Relaxed structures: amorphous In48Sn33W19 oxide

A learned potential made each cell by melting and quenching, and DFT then relaxed it at 0 K.

A cell of the glass, with its volume free (In16O64Sn11W6), relaxed in r2SCAN+rVV10:
97
Lattice="10.8908 0 0 0 10.8908 0 0 0 10.8908" pbc="T T T"
O 4.573 1.008 0.1
O 0.018 10.4 0.12
W 10.163 1.426 0.158
O 5.681 6.442 0.197
O 5.683 3.704 0.518
O 8.439 5.562 0.506
W 10.202 5.866 0.559
O 7.863 8.841 0.555
O 8.855 2.694 0.747
O 0.716 4.641 0.711
O 2.359 10.714 0.954
O 0.726 1.885 1.128
O 3.294 5.995 1.225
O 4.718 9.047 1.189
In 2.941 1.853 1.408
O 6.903 0.344 1.795
O 1.655 8.424 1.816
W 0.703 9.925 1.829
O 9.548 0.503 1.914
In 5.333 4.866 2.133
O 10.339 6.134 2.331
Sn 3.554 7.749 2.319
Sn 8.327 9.772 2.337
O 10.122 8.925 2.363
In 1.885 4.885 2.513
In 8.22 1.958 2.717
O 3.591 3.619 2.726
In 5.256 10.373 2.846
O 3.712 0.9 3.177
O 5.054 6.68 3.16
O 1.054 0.082 3.259
O 6.834 8.912 3.372
O 6.347 2.704 3.467
O 7.142 5.186 3.454
O 2.386 6.676 3.69
O 3.737 9.198 3.714
O 0.727 4.089 4.012
O 8.454 0.096 4.128
O 8.995 3.314 4.071
Sn 6.791 7.035 4.117
In 9.807 5.355 4.266
In 4.468 2.503 4.399
Sn 2.518 10.594 4.611
O 8.708 7.241 4.706
O 5.929 0.401 4.751
O 1.317 8.845 4.928
Sn 7.264 3.721 5.023
O 2.773 1.984 5.425
O 0.433 6.224 5.482
W 2.05 6.995 5.522
W 7.438 0.118 5.664
O 5.413 3.986 5.722
In 1.463 3.593 5.916
O 8.479 4.914 6.118
O 6.35 6.867 6.074
O 3.782 7.525 6.132
O 3.802 10.56 6.144
O 2.748 5.295 6.155
O 1.191 0.247 6.308
O 7.644 1.773 6.262
O 9.106 9.759 6.362
Sn 0.192 9.46 6.6
O 6.611 9.686 6.739
In 8.045 7.926 6.77
In 4.791 5.669 6.934
O 1.48 7.919 7.146
O 10.663 3.967 7.158
Sn 2.843 1.029 7.387
In 4.587 9.088 7.386
O 9.765 6.828 7.524
O 1.962 2.78 7.837
W 9.415 5.098 7.79
O 4.555 1.685 8.065
O 7.819 4.809 8.612
O 5.024 7.364 8.616
O 10.882 9.347 8.591
O 3.005 10.235 8.638
O 4.639 4.716 8.861
O 7.906 8.089 8.881
In 1.278 7.777 9.189
O 2.083 5.819 9.262
O 6.691 2.293 9.489
In 1.285 3.846 9.495
O 10.667 2.263 9.569
O 10.273 5.023 9.552
O 5.642 9.798 9.643
Sn 4.708 2.815 9.664
In 9.332 9.241 9.908
O 8.74 0.368 10.124
Sn 3.884 6.209 10.086
Sn 6.424 8.007 10.182
O 2.994 8.115 10.303
In 6.691 0.539 10.546
In 7.518 3.924 10.459
Sn 3.715 10.036 10.517
O 2.94 3.146 10.621
O 10.59 7.484 10.695

A cell of the glass, with its volume free (In16O67Sn11W7), relaxed in r2SCAN+rVV10:
101
Lattice="11.0538 0 0 0 11.0538 0 0 0 11.0538" pbc="T T T"
W 2.216 3.102 0.13
O 11.041 10.925 0.211
O 6.808 4.946 0.292
In 3.167 7.975 0.354
In 0.25 6.578 0.604
Sn 5.692 9.964 0.583
O 1.961 1.515 0.836
O 3.895 3.228 0.883
O 1.524 4.589 1.002
In 4.844 4.958 0.985
In 8.539 4.087 1.075
In 8.245 8.1 1.076
In 9.812 1.202 1.191
O 1.276 8.704 1.177
O 9.292 6.124 1.321
O 3.804 9.774 1.59
O 4.168 6.763 1.708
In 1.634 10.678 1.71
O 10.191 3.137 1.908
O 6.339 8.572 2.019
O 5.695 0.192 2.403
O 7.344 2.836 2.445
O 8.319 0.333 2.485
O 9.566 8.511 2.698
O 0.226 6.277 2.812
O 10.999 0.205 3.02
In 0.6 4.139 3.018
O 5.604 4.993 2.952
O 7.676 6.689 3.121
Sn 5.623 7.027 3.199
W 6.683 1.471 3.339
O 1.668 2.517 3.422
W 9.479 6.48 3.444
Sn 4.268 10.045 3.536
Sn 9.434 10.222 3.672
O 2.5 10.896 3.66
O 9.405 4.744 3.957
O 5.191 2.322 4.117
O 4.434 8.214 4.304
Sn 1.111 1.062 4.604
O 3.378 4.964 4.686
O 7.498 1.024 4.838
Sn 5.387 4.307 4.804
O 9.442 7.278 5.063
O 0.706 4.703 5.186
O 6.016 6.228 5.223
O 5.049 10.748 5.201
O 1.951 7.299 5.377
O 10.379 1.617 5.477
O 7.195 3.651 5.515
O 8.994 10.075 5.552
In 9.453 3.469 5.767
O 0.66 10.372 5.774
W 2.152 5.56 5.861
O 6.763 8.55 5.958
In 4.23 1.372 6.12
O 2.255 1.805 6.072
Sn 7.745 6.879 6.294
In 6.959 10.559 6.48
O 4.763 3.527 6.622
In 4.783 8.008 6.582
O 8.877 5.29 6.668
In 1.304 8.651 6.866
Sn 10.189 11.041 6.969
O 3.695 6.26 7.095
O 5.979 1.176 7.24
Sn 6.759 2.943 7.351
O 2.246 4.35 7.367
O 0.593 6.565 7.382
O 8.62 2.359 7.492
O 3.197 9.028 7.563
O 10.644 4.05 7.697
O 6.38 6.517 7.892
O 9.025 7.371 7.926
In 1.736 2.344 8.039
O 5.496 9.701 7.987
O 8.473 10.619 8.01
W 10.191 5.798 8.131
O 3.405 0.745 8.152
O 0.026 1.184 8.266
Sn 4.058 4.68 8.33
O 11.003 9.436 8.284
O 5.958 3.964 8.835
W 4.047 10.311 8.989
O 8.301 4.917 9.143
In 9.844 2.636 9.171
In 8.501 9.002 9.26
O 3.186 3.223 9.486
W 6.77 5.758 9.559
O 10.571 5.645 9.851
O 4.754 5.775 9.949
O 2.442 10.026 9.948
O 0.772 3.002 9.964
O 1.573 7.334 10.174
Sn 0.578 9.266 10.237
O 4.975 0.241 10.272
O 7.359 7.335 10.263
O 4.721 8.757 10.295
O 9.91 8.295 10.689
O 8.734 2.379 10.843
O 7.609 9.882 11.038

A cell of the glass, with its volume free (In16O64Sn11W6), relaxed in r2SCAN+rVV10:
97
Lattice="10.8436 0 0 0 10.8436 0 0 0 10.8436" pbc="T T T"
O 9.435 0.495 0.003
O 4.363 3.069 0.017
O 2.279 7.967 0.186
O 1.137 2.918 0.346
Sn 2.626 9.928 0.312
O 6.413 0.751 0.526
O 4.067 5.94 0.714
Sn 0.28 7.845 0.717
O 9.308 4.403 0.956
Sn 6.036 2.678 1.074
Sn 0.526 4.719 1.233
O 9.249 8.193 1.203
Sn 2.894 2.559 1.293
In 5.978 9.596 1.308
O 3.321 0.605 1.362
O 0.997 9.637 1.59
In 8.42 0.669 1.726
O 6.265 4.724 1.821
O 6.41 7.52 1.898
W 5.178 6.152 2.042
O 0.79 6.515 2.171
O 7.565 2.472 2.345
O 2.251 4.115 2.399
O 3.903 7.96 2.411
O 4.607 2.49 2.64
O 7.509 9.935 2.744
O 9.959 1.181 3.017
In 8.566 4.123 3.003
In 8.352 7.913 3.009
O 1.843 1.549 3.185
O 10.686 4.271 3.193
O 4.961 10.241 3.17
In 0.564 10.541 3.377
O 4.516 5.781 3.685
Sn 3.783 0.989 3.759
O 7.969 5.932 3.947
O 10.192 7.945 4.149
W 3.531 8.512 4.067
O 2.557 10.083 4.117
Sn 1.359 3.249 4.207
In 0.559 6.312 4.225
Sn 6.312 10.125 4.714
O 2.31 7.453 4.75
In 9.347 1.296 5.011
O 3.258 2.681 5.034
O 7.678 8.695 5.007
O 7.286 0.945 5.087
In 4.634 4.254 5.072
O 4.957 8.519 5.144
O 9.095 3.915 5.206
O 10.318 10.334 5.176
O 6.61 3.941 5.29
O 1.534 4.896 5.364
O 4.748 0.572 5.531
O 0.309 2.324 5.641
W 7.892 5.403 5.852
Sn 9.478 8.677 5.94
O 9.316 6.556 6.272
O 3.757 5.272 6.613
O 6.602 6.4 6.561
In 6.882 2.201 6.801
O 2.024 0.137 6.876
In 3.512 1.627 7.043
O 8.874 1.765 6.996
Sn 10.021 3.362 7.054
O 0.36 8.581 7.077
W 2.196 4.923 7.448
O 5.113 2.999 7.475
O 8.155 4.383 7.507
O 2.042 3.09 7.639
O 0.201 4.966 7.569
O 8.505 8.754 7.734
O 5.529 9.199 7.866
O 1.821 6.652 8.024
W 1.237 9.922 8.062
O 10.516 0.148 8.338
In 6.903 7.519 8.43
O 6.926 0.669 8.463
In 10.549 6.849 8.513
O 2.656 8.981 8.638
O 4.234 0.653 8.815
W 5.65 10.44 9.123
O 9.899 3.183 9.155
In 5.044 4.267 9.176
O 3.043 4.893 9.169
O 5.341 6.392 9.181
O 8.573 6.393 9.296
In 8.986 9.863 9.473
In 3.372 7.046 9.557
O 10.763 8.65 9.664
O 1.649 0.152 9.788
Sn 8.614 4.516 9.901
In 0.088 1.574 9.953
O 7.029 9.253 10.105
O 6.853 3.636 10.175
O 0.306 5.991 10.495
O 4.561 9.501 10.627

A cell of the glass, with its volume free (In16O64Sn11W6), relaxed in r2SCAN+rVV10:
97
Lattice="10.8968 0 0 0 10.8968 0 0 0 10.8968" pbc="T T T"
In 4.294 5.343 0.148
O 8.001 0.22 0.239
O 7.565 3.155 0.401
Sn 0.783 5.028 0.538
O 8.144 6.254 0.763
O 2.805 9.994 0.879
O 5.456 1.728 1.027
O 2.287 2.271 1.011
O 9.948 4.122 1.05
O 5.542 6.95 1.012
In 4.388 8.662 1.085
O 10.231 9.453 1.12
O 2.634 5.284 1.395
O 7.523 8.57 1.429
O 0.474 6.927 1.542
In 3.667 0.843 1.62
O 5.645 4.487 1.588
Sn 1.257 8.994 1.587
In 9.4 7.648 1.782
W 6.348 2.85 2.114
In 7.254 10.447 2.184
O 2.772 7.747 2.406
O 5.137 10.206 2.368
In 6.833 6.181 2.531
O 7.605 1.579 2.781
O 0.828 4.676 2.929
In 9.81 3.724 3.137
W 1.946 6.12 3.139
O 7.636 4.131 3.183
O 0.944 9.961 3.33
O 10.308 1.691 3.394
O 8.611 6.837 3.457
O 3.115 0.761 3.618
O 5.369 2.836 3.659
Sn 1.19 1.106 4.139
O 8.075 9.979 4.097
O 0.751 7.042 4.181
O 5.764 5.878 4.292
O 3.137 5.749 4.373
In 4.408 10.235 4.426
In 8.67 0.999 4.695
O 5.888 8.608 4.703
O 1.728 2.787 5.003
Sn 6.37 4.142 4.957
O 9.585 4.557 5.06
O 6.065 0.321 5.227
In 9.641 6.633 5.202
In 1.216 8.958 5.224
O 3.24 8.744 5.268
In 4.515 7.114 5.464
O 1.007 0.058 5.844
O 7.407 2.55 5.757
W 7.151 9.378 5.94
O 10.335 8.416 5.977
O 9.821 2.004 6.159
O 5.033 3.546 6.54
O 7.936 7.826 6.46
O 8.39 10.605 6.542
O 7.307 5.013 6.598
Sn 5.803 1.625 6.693
In 2.664 2.569 6.753
Sn 8.997 3.737 6.821
O 3.973 0.933 7.036
O 10.026 5.921 7.328
O 5.966 9.564 7.293
In 10.624 0.607 7.428
O 2.089 4.523 7.382
O 4.639 6.53 7.39
O 1.225 7.088 7.815
In 9.702 8.012 7.901
O 10.591 3.647 8.028
Sn 5.817 5.108 8.031
O 1.468 1.647 8.305
W 0.698 5.148 8.303
O 3.039 9.184 8.365
O 6.201 1.187 8.618
O 10.699 9.739 8.554
O 8.002 3.552 8.76
In 4.632 10.5 8.764
O 9.312 1.047 9.073
W 2.306 7.782 9.197
O 7.078 6.084 9.363
O 4.842 4.198 9.467
O 8.632 8.544 9.644
O 1.865 5.826 9.744
Sn 7.644 1.757 9.845
O 10.314 5.618 9.883
O 3.432 0.964 9.961
O 1.202 3.555 10.023
W 1.776 1.733 10.182
O 3.735 7.309 10.224
Sn 9.691 10.287 10.243
O 5.593 9.299 10.278
Sn 8.545 4.756 10.413
O 1.197 8.449 10.387
Sn 6.962 7.799 10.509
O 0.524 0.571 10.691

A cell of the glass, with its volume free (In16O67Sn11W7), relaxed in r2SCAN+rVV10:
101
Lattice="10.8965 0 0 0 10.8965 0 0 0 10.8965" pbc="T T T"
O 6.327 9.478 0.179
In 3.825 5.08 0.35
O 5.897 4.593 0.368
O 8.557 10.738 0.353
In 9.697 1.662 0.45
O 7.651 2.272 0.456
W 0.229 4.851 0.514
O 10.146 8.637 0.591
Sn 8.152 8.721 0.682
O 5.324 1.383 0.903
O 7.304 6.867 0.967
O 0.434 0.474 1.228
O 1.927 4.976 1.192
In 4.676 9.037 1.283
O 3.021 1.182 1.442
Sn 0.916 9.384 1.396
O 0.105 3.023 1.515
O 4.327 6.964 1.577
Sn 6.309 3.085 1.714
O 9.883 5.382 1.941
O 2.795 9.205 2.079
O 0.821 7.315 2.188
Sn 6.042 6.155 2.349
Sn 1.381 1.787 2.48
O 4.637 4.509 2.564
O 7.294 4.641 2.656
O 8.344 8.63 2.672
O 5.482 9.948 3.01
In 2.588 7.392 3.116
O 8.815 2.754 3.226
O 0.111 9.591 3.224
In 4.433 0.826 3.323
O 5.954 2.193 3.457
O 2.971 2.74 3.463
W 9.168 4.504 3.471
In 10.101 7.682 3.517
O 2.438 0.229 3.886
O 7.946 0.286 3.947
O 6.152 7.438 3.867
O 10.812 4.379 4.144
Sn 7.156 9.356 4.11
O 0.374 1.708 4.151
W 3.649 4.235 4.336
O 3.659 6.125 4.305
In 9.998 0.091 4.354
O 8.794 6.182 4.414
O 3.168 8.658 4.942
In 7.435 2.055 4.966
O 9.156 9.146 5.142
O 0.558 7.275 5.248
O 8.188 3.991 5.276
O 4.948 3.835 5.371
O 4.28 0.403 5.513
O 2.162 4.282 5.475
W 2.627 10.281 5.526
In 4.969 7.581 5.581
In 0.227 3.03 5.733
O 0.81 10.191 5.841
O 6.342 9.212 5.965
O 9.554 1.442 6.094
Sn 8.326 5.582 6.491
Sn 10.496 8.561 6.503
In 1.457 5.965 6.667
O 6.991 1.195 6.803
O 6.276 6.377 6.765
O 10.424 4.82 6.869
O 3.603 6.691 6.954
O 8.893 7.382 7.15
In 5.343 10.855 7.341
O 3.006 10.199 7.356
O 3.474 2.367 7.487
Sn 8.762 0.547 7.709
O 0.762 2.516 7.695
O 0.879 7.718 7.926
In 7.183 8.317 8.114
O 5.023 8.77 8.149
O 9.959 9.767 8.069
O 2.254 4.773 8.222
O 8.104 4.707 8.29
W 4.866 6.1 8.285
O 5.022 4.416 8.452
W 2.33 3.022 8.591
In 9.92 3.685 8.653
O 7.304 10.406 8.703
In 3.043 8.742 8.946
O 9.294 1.741 9.196
O 5.165 1.03 9.329
O 6.284 6.717 9.292
O 2.183 1.158 9.573
Sn 10.593 8.176 9.565
O 3.653 6.596 9.66
O 8.584 7.818 9.722
O 0.737 3.675 10.026
O 3.446 3.128 10.281
In 7.657 5.457 10.27
O 0.158 6.305 10.349
O 1.428 8.987 10.252
Sn 6.811 0.532 10.529
W 3.666 1.094 10.581
O 3.741 10.15 10.571
O 9.331 4.27 10.656

A cell of the glass, with its volume free (In16O64Sn11W6), relaxed in r2SCAN+rVV10:
97
Lattice="10.7179 0 0 0 10.7179 0 0 0 10.7179" pbc="T T T"
O 3.639 6.942 0.029
O 3.184 1.324 0.318
O 1.243 10.288 0.324
O 0.824 2.627 0.433
O 4.131 9.492 0.375
O 6.742 5.196 0.701
O 1.935 5.337 0.927
O 9.011 9.726 0.927
Sn 0.254 6.431 1.185
Sn 7.019 9.894 1.236
O 10.104 4.646 1.322
W 4.257 7.868 1.332
O 6.216 7.969 1.265
O 8.95 2.48 1.487
Sn 7.062 3.27 1.5
O 5.06 2.924 1.574
In 1.5 1.15 1.825
In 3.658 4.511 1.785
O 5.602 0.26 1.945
O 8.976 7.117 1.873
Sn 7.191 6.364 2.289
O 2.921 8.336 2.388
O 4.707 6.233 2.472
O 0.573 7.71 2.661
Sn 9.63 8.918 2.773
O 7.934 4.56 2.927
O 0.08 10.581 2.907
Sn 4.821 1.62 3.15
O 7.686 9.384 3.129
O 3.014 0.669 3.257
O 6.783 2.286 3.349
Sn 9.991 4.026 3.267
O 0.83 2.493 3.415
O 3.768 3.39 3.608
O 1.159 5.043 3.66
O 4.924 8.911 3.962
O 6.738 6.756 4.213
In 2.874 9.567 4.244
In 4.55 6.9 4.501
In 10.673 0.963 4.63
O 9.311 2.697 4.673
In 0.655 6.797 4.659
O 9.65 8.097 4.728
In 2.224 3.581 4.861
O 9.682 5.245 4.989
In 6.602 9.485 5.034
O 5.511 1.108 5.132
O 2.561 7.571 5.122
O 8.414 0.148 5.202
Sn 7.493 1.925 5.166
O 0.865 9.791 5.505
In 8.288 6.624 5.572
O 4.329 5.211 5.843
O 3.49 9.919 6.264
O 2.766 1.889 6.401
O 1.06 3.783 6.52
O 5.29 7.561 6.453
In 9.636 9.649 6.477
O 7.822 8.376 6.552
O 0.008 1.32 6.674
In 9.688 3.841 6.761
Sn 4.492 0.774 6.93
O 0.546 6.903 6.928
O 7.956 2.613 6.994
In 1.996 8.652 6.997
O 6.175 10.307 7.146
W 4.843 6.08 7.393
O 8.973 5.743 7.559
W 1.37 2.116 7.747
O 5.452 2.195 8.036
O 6.03 4.864 8.004
O 3.216 6.251 8.142
O 0.006 8.836 8.191
O 8.622 10.283 8.268
Sn 7.006 8.89 8.401
W 10.291 6.915 8.531
O 10.682 3.033 8.645
O 1.491 0.587 8.729
In 7.378 1.304 8.685
O 2.652 3.033 8.785
O 5.936 7.239 8.841
O 4.039 0.429 8.919
O 2.607 8.884 8.976
O 0.4 5.468 9.208
O 8.575 7.524 9.21
In 7.326 5.698 9.456
In 2.422 5.005 9.628
Sn 4.569 2.417 9.929
O 8.696 4.134 9.851
In 10.094 9.961 9.909
O 9.294 1.328 9.961
O 6.681 10.13 9.977
W 2.849 10.302 10.044
O 0.15 7.649 10.31
O 6.594 2.309 10.406
O 4.203 4.323 10.413
W 9.858 2.938 10.59
